Relaxed crystal structures

Na4FeO3 (Cc), relaxed in r2SCAN:
{"group": "Cc", "cell": {"a": 10.854, "b": 5.758, "c": 8.212, "beta": 114.05}, "sites": [["Na", "4a", 0, 0.1562, 0], ["Na", "4a", 0.0767, 0.2917, 0.6831], ["Na", "4a", 0.1774, 0.1604, 0.4014], ["Na", "4a", 0.273, 0.3351, 0.0836], ["Fe", "4a", 0.404, 0.1484, 0.7864], ["O", "4a", 0.0679, 0.4989, 0.9233], ["O", "4a", 0.2351, 0.0108, 0.6886], ["O", "4a", 0.4483, 0.4458, 0.7385]]}

CsFeO2 (Pnma), relaxed in r2SCAN:
{"group": "Pnma", "cell": {"a": 6.036, "b": 6.05, "c": 8.16}, "sites": [["Cs", "4c", 0.0723, 0.25, 0.378], ["Fe", "4c", 0.0405, 0.25, 0.8727], ["O", "4a", 0, 0, 0], ["O", "4c", 0.3282, 0.25, 0.7924]]}

CsFeO2 (P41212), relaxed in r2SCAN:
{"group": "P4_12_12", "cell": {"a": 5.981, "c": 8.308}, "sites": [["Cs", "4a", 0.7234, 0.7234, 0], ["Fe", "4a", 0.2749, 0.2749, 0], ["O", "8b", 0.2485, 0.0553, 0.1562]]}

CsFeO2 (P212121), relaxed in r2SCAN:
{"group": "P2_12_12_1", "cell": {"a": 6.006, "b": 5.99, "c": 8.234}, "sites": [["Cs", "4a", 0.01, 0.1853, 0.1205], ["Fe", "4a", 0.0116, 0.7138, 0.8738], ["O", "4a", 0.0262, 0.4287, 0.7866], ["O", "4a", 0.221, 0.2264, 0.4786]]}
